Relaxed structures: P21/m HfTe3(001) on Fm-3m HgF2(100)

2 cells of HfTe3(001) on 3 of HgF2(100), with [010] along [011]; the film is strained by −0.3% and −0.4% in the plane and +0.3% along its normal. The learned potential PET-MAD placed the film on the substrate, for up to three pairs of terminations. DFT then relaxed up to 6 Å on each side of the interface, with the rest of the substrate held and the rest of the film rigid, and the same atoms of each slab alone.

The interface (48 F, 8 Hf, 24 Hg and 24 Te atoms), relaxed in r2SCAN+rVV10:
104
Lattice="3.9174 0 0 0 11.7521 0 0 0 53.76" pbc="T T F"
F 1.94 0.509 6.679
F 1.94 4.426 6.679
F 1.94 8.344 6.679
Hg 1.951 2.237 7.805
Hg 1.951 6.154 7.805
Hg 1.951 10.071 7.805
F 3.91 1.932 9.229
F 3.91 5.849 9.229
F 3.91 9.766 9.229
F 1.953 3.822 9.277
F 1.953 7.74 9.277
F 1.953 11.657 9.277
Hg 3.916 3.913 10.63
Hg 3.916 7.831 10.63
Hg 3.916 11.748 10.63
F 1.959 0 12.012
F 0 1.959 12.012
F 1.959 3.917 12.012
F 0 5.876 12.012
F 1.959 7.835 12.012
F 0 9.793 12.012
Hg 1.959 1.959 13.397
Hg 1.959 5.876 13.397
Hg 1.959 9.793 13.397
F 1.959 0 14.782
F 0 1.959 14.782
F 1.959 3.917 14.782
F 0 5.876 14.782
F 1.959 7.835 14.782
F 0 9.793 14.782
Hg 0 0 16.167
Hg 0 3.917 16.167
Hg 0 7.835 16.167
F 1.959 0 17.552
F 0 1.959 17.552
F 1.959 3.917 17.552
F 0 5.876 17.552
F 1.959 7.835 17.552
F 0 9.793 17.552
Hg 1.959 1.959 18.937
Hg 1.959 5.876 18.937
Hg 1.959 9.793 18.937
F 1.959 0 20.322
F 0 1.959 20.322
F 1.959 3.917 20.322
F 0 5.876 20.322
F 1.959 7.835 20.322
F 0 9.793 20.322
Hg 0 0 21.707
Hg 0 3.917 21.707
Hg 0 7.835 21.707
F 0.001 9.792 23.015
F 1.962 0.021 23.118
F 0.004 1.969 23.122
F 1.961 3.918 23.124
F 0.011 5.88 23.062
F 1.956 7.822 23.103
Hg 1.907 9.785 24.401
Hg 1.958 1.984 24.538
Hg 1.974 5.876 24.453
F 3.831 9.716 25.643
F 0.011 5.842 25.788
F 3.904 1.921 25.924
F 2.021 3.957 25.937
F 1.997 7.809 25.924
F 1.959 11.727 25.896
Hg 3.805 11.615 27.149
Hg 3.881 7.965 27.237
Hg 0.166 4.17 27.286
F 1.085 9.909 27.983
F 0.945 6.339 28.3
F 1.04 1.278 28.554
Te 3.723 2.822 29.563
Te 2.876 8.503 30.169
Te 2.854 11.261 30.26
Te 2.716 5.324 30.51
Hf 0.889 9.867 31.913
Hf 0.794 4.031 32.102
Te 0.889 1.148 33.037
Te 0.877 6.996 33.132
Te 2.848 9.953 34.094
Te 2.786 4.065 34.22
Hf 2.833 1.156 35.293
Hf 2.833 7.032 35.293
Te 0.877 5.589 36.936
Te 0.877 11.465 36.936
Te 0.871 2.572 36.968
Te 0.871 8.448 36.968
Te 2.829 4.091 40.334
Te 2.829 9.967 40.334
Te 2.835 1.06 40.395
Te 2.835 6.936 40.395
Hf 0.874 5.49 42.03
Hf 0.874 11.366 42.03
Te 0.874 2.564 43.201
Te 0.874 8.44 43.201
Te 2.834 5.495 44.222
Te 2.834 11.371 44.222
Hf 2.833 2.567 45.387
Hf 2.833 8.443 45.387
Te 0.878 1.144 47.055
Te 0.873 3.984 47.052
Te 0.878 7.021 47.055
Te 0.873 9.86 47.052

The strained slab of P21/m HfTe3(001) alone (8 Hf and 24 Te atoms), relaxed in r2SCAN+rVV10:
32
Lattice="3.9174 0 0 0 11.7521 0 0 0 30.24" pbc="T T F"
Te 2.804 2.674 6.701
Te 2.801 5.452 6.717
Te 2.804 8.549 6.701
Te 2.801 11.329 6.717
Hf 0.844 4.058 8.43
Hf 0.843 9.934 8.43
Te 0.844 1.123 9.577
Te 0.844 6.999 9.577
Te 2.802 4.058 10.593
Te 2.802 9.934 10.593
Hf 2.802 1.123 11.761
Hf 2.802 7 11.761
Te 0.84 2.54 13.437
Te 0.847 5.556 13.405
Te 0.84 8.416 13.437
Te 0.847 11.432 13.405
Te 2.799 4.059 16.802
Te 2.799 9.935 16.802
Te 2.805 1.027 16.863
Te 2.805 6.904 16.863
Hf 0.844 5.457 18.498
Hf 0.844 11.333 18.498
Te 0.844 2.531 19.669
Te 0.844 8.407 19.669
Te 2.803 5.462 20.69
Te 2.803 11.338 20.69
Hf 2.803 2.534 21.855
Hf 2.803 8.41 21.855
Te 0.847 1.112 23.523
Te 0.843 3.951 23.52
Te 0.847 6.988 23.523
Te 0.843 9.827 23.52
